Relaxed surfaces of MnPt (P4/mmm)

Miller indices refer to the conventional cell with roughly a = 2.8 Å, c = 3.7 Å. A slab's termination, or an adsorbate's site, needn't be the most stable one. Unless it was free, the lattice is the bulk crystal's, which may come from another functional.

A (101) slab (8 Mn and 8 Pt atoms), relaxed in r2SCAN:
16
Lattice="5.4268 0 0 2.4669 4.8337 0 0 0 21.0015" pbc="T T F"
Mn 3.848 2.356 7.066
Mn 7.795 4.773 7.066
Pt 6.537 2.341 7.21
Pt 5.057 4.758 7.21
Mn 1.487 0.91 9.381
Pt 4.213 0.918 9.362
Pt 2.733 3.335 9.362
Mn 5.434 3.327 9.381
Mn 2.953 1.808 11.62
Pt 5.653 1.8 11.64
Pt 4.174 4.217 11.64
Mn 6.9 4.225 11.62
Pt 3.329 0.377 13.791
Pt 1.85 2.794 13.791
Mn 0.592 0.362 13.935
Mn 4.539 2.779 13.935

A (101) slab with H added as an adsorbate (1 H, 24 Mn and 24 Pt atoms), relaxed in r2SCAN with the first 24 atoms held:
49
Lattice="7.8937 4.8337 0 -0.4929 9.6673 0 0 0 21.0015" pbc="T T F"
Mn 3.848 2.356 5.816
Mn 2.368 4.773 5.816
Mn 7.795 4.773 5.816
Mn 0.888 7.19 5.816
Mn 6.315 7.19 5.816
Mn 4.835 9.607 5.816
Pt 1.11 2.341 5.96
Pt 5.057 4.758 5.96
Pt 3.577 7.175 5.96
Pt 2.097 9.592 5.96
Pt 7.524 9.592 5.96
Pt 6.044 12.009 5.96
Mn 1.487 0.91 8.131
Mn 0.007 3.327 8.131
Pt 2.733 3.335 8.112
Mn 5.434 3.327 8.131
Mn 3.954 5.744 8.131
Pt 1.253 5.752 8.112
Pt 6.68 5.752 8.112
Pt -0.227 8.169 8.112
Mn 2.474 8.161 8.131
Pt 5.2 8.169 8.112
Pt 3.72 10.586 8.112
Mn 6.421 10.578 8.131
Pt 0.22 1.794 10.392
Mn 1.474 4.219 10.367
Pt 4.168 4.214 10.386
Mn 6.898 4.231 10.361
Mn -0.002 6.638 10.362
Pt 2.685 6.631 10.392
Mn 5.415 6.646 10.367
Pt 1.206 9.046 10.391
Pt 6.635 9.047 10.386
Mn 3.94 9.063 10.369
Mn 2.464 11.474 10.369
Pt 5.184 11.482 10.409
Pt 1.825 2.772 12.542
Pt 0.35 5.176 12.528
Pt 5.757 5.209 12.528
Pt 4.285 7.616 12.542
Pt 2.811 10.029 12.536
Pt 6.721 12.423 12.564
Mn 0.564 0.37 12.664
Mn 4.499 2.765 12.683
Mn 3.037 5.175 12.682
Mn 1.573 7.584 12.663
Mn 6.977 7.603 12.681
Mn 5.495 10.001 12.683
H -0.172 8.202 13.741

A (101) slab with H added as an adsorbate (1 H, 24 Mn and 24 Pt atoms, net moment 0.1 μB), relaxed in r2SCAN with the first 24 atoms held:
49
Lattice="7.8937 4.8337 0 -0.4929 9.6673 0 0 0 21.0015" pbc="T T F"
Mn 3.848 2.356 5.816
Mn 2.368 4.773 5.816
Mn 7.795 4.773 5.816
Mn 0.888 7.19 5.816
Mn 6.315 7.19 5.816
Mn 4.835 9.607 5.816
Pt 1.11 2.341 5.96
Pt 5.057 4.758 5.96
Pt 3.577 7.175 5.96
Pt 2.097 9.592 5.96
Pt 7.524 9.592 5.96
Pt 6.044 12.009 5.96
Mn 1.487 0.91 8.131
Mn 0.007 3.327 8.131
Pt 2.733 3.335 8.112
Mn 5.434 3.327 8.131
Mn 3.954 5.744 8.131
Pt 1.253 5.752 8.112
Pt 6.68 5.752 8.112
Pt -0.227 8.169 8.112
Mn 2.474 8.161 8.131
Pt 5.2 8.169 8.112
Pt 3.72 10.586 8.112
Mn 6.421 10.578 8.131
Pt 0.226 1.797 10.383
Mn 1.473 4.231 10.364
Pt 4.171 4.218 10.383
Mn -0.011 6.64 10.389
Pt 2.687 6.632 10.391
Mn 5.421 6.646 10.364
Pt 1.209 9.046 10.391
Mn 3.946 9.062 10.37
Pt 6.65 9.053 10.395
Mn 2.464 11.475 10.364
Pt 5.167 11.475 10.395
Mn 6.413 13.889 10.364
Pt 1.833 2.8 12.524
Pt 5.794 5.194 12.524
Pt 4.31 7.614 12.535
Pt 2.821 10.045 12.535
Pt 0.368 5.181 12.612
Pt 6.756 12.474 12.612
Mn 0.588 0.377 12.678
Mn 4.523 2.771 12.681
Mn 3.07 5.186 12.678
Mn 1.598 7.625 12.668
Mn 6.991 7.603 12.681
Mn 5.496 10.012 12.683
H -0.089 6.592 13.598

A (101) slab with S added as an adsorbate (24 Mn, 24 Pt and 1 S atoms), relaxed in r2SCAN with the first 24 atoms held:
49
Lattice="7.8937 4.8337 0 -0.4929 9.6673 0 0 0 21.0015" pbc="T T F"
Mn 3.848 2.356 5.816
Mn 2.368 4.773 5.816
Mn 7.795 4.773 5.816
Mn 0.888 7.19 5.816
Mn 6.315 7.19 5.816
Mn 4.835 9.607 5.816
Pt 1.11 2.341 5.96
Pt 5.057 4.758 5.96
Pt 3.577 7.175 5.96
Pt 2.097 9.592 5.96
Pt 7.524 9.592 5.96
Pt 6.044 12.009 5.96
Mn 1.487 0.91 8.131
Mn 0.007 3.327 8.131
Pt 2.733 3.335 8.112
Mn 5.434 3.327 8.131
Mn 3.954 5.744 8.131
Pt 1.253 5.752 8.112
Pt 6.68 5.752 8.112
Pt -0.227 8.169 8.112
Mn 2.474 8.161 8.131
Pt 5.2 8.169 8.112
Pt 3.72 10.586 8.112
Mn 6.421 10.578 8.131
Pt 0.251 1.815 10.386
Mn 2.95 1.815 10.373
Mn 1.478 4.219 10.373
Pt 4.168 4.213 10.394
Mn 6.902 4.231 10.359
Mn -0.014 6.642 10.361
Pt 2.688 6.613 10.404
Mn 5.426 6.641 10.359
Pt 1.212 9.043 10.379
Mn 3.937 9.052 10.361
Pt 6.633 9.053 10.379
Pt 5.139 11.472 10.404
Pt 0.327 5.212 12.518
Pt 5.792 5.208 12.513
Pt 4.303 7.616 12.528
Pt 2.818 10.006 12.518
Pt 6.767 12.455 12.528
Pt 1.716 2.712 12.579
Mn 3.052 5.226 12.715
Mn 1.564 7.604 12.68
Mn 6.96 7.601 12.674
Mn 0.067 9.995 12.674
Mn 5.511 10.021 12.68
Mn 4.069 12.427 12.715
S 3.067 3.541 14.304

A (101) slab (24 Mn and 24 Pt atoms), relaxed in r2SCAN with the first 24 atoms held:
48
Lattice="7.8937 4.8337 0 -0.4929 9.6673 0 0 0 21.0015" pbc="T T F"
Mn 3.848 2.356 5.816
Mn 2.368 4.773 5.816
Mn 7.795 4.773 5.816
Mn 0.888 7.19 5.816
Mn 6.315 7.19 5.816
Mn 4.835 9.607 5.816
Pt 1.11 2.341 5.96
Pt 5.057 4.758 5.96
Pt 3.577 7.175 5.96
Pt 2.097 9.592 5.96
Pt 7.524 9.592 5.96
Pt 6.044 12.009 5.96
Mn 1.487 0.91 8.131
Mn 0.007 3.327 8.131
Pt 2.733 3.335 8.112
Mn 5.434 3.327 8.131
Mn 3.954 5.744 8.131
Pt 1.253 5.752 8.112
Pt 6.68 5.752 8.112
Pt -0.227 8.169 8.112
Mn 2.474 8.161 8.131
Pt 5.2 8.169 8.112
Pt 3.72 10.586 8.112
Mn 6.421 10.578 8.131
Pt 0.227 1.8 10.388
Mn 2.954 1.809 10.37
Mn 1.474 4.226 10.37
Pt 4.173 4.217 10.388
Mn 6.901 4.226 10.371
Mn -0.005 6.643 10.37
Pt 2.693 6.634 10.388
Mn 5.421 6.642 10.371
Pt 1.213 9.051 10.388
Mn 3.941 9.06 10.37
Pt 6.64 9.051 10.388
Pt 5.16 11.467 10.388
Pt 1.842 2.79 12.539
Pt 0.364 5.207 12.539
Pt 5.79 5.207 12.539
Pt 4.31 7.624 12.539
Pt 2.83 10.041 12.539
Pt 6.778 12.457 12.539
Mn 0.586 0.359 12.682
Mn 4.534 2.776 12.682
Mn 3.054 5.193 12.682
Mn 1.574 7.61 12.682
Mn 7 7.61 12.682
Mn 5.52 10.027 12.682
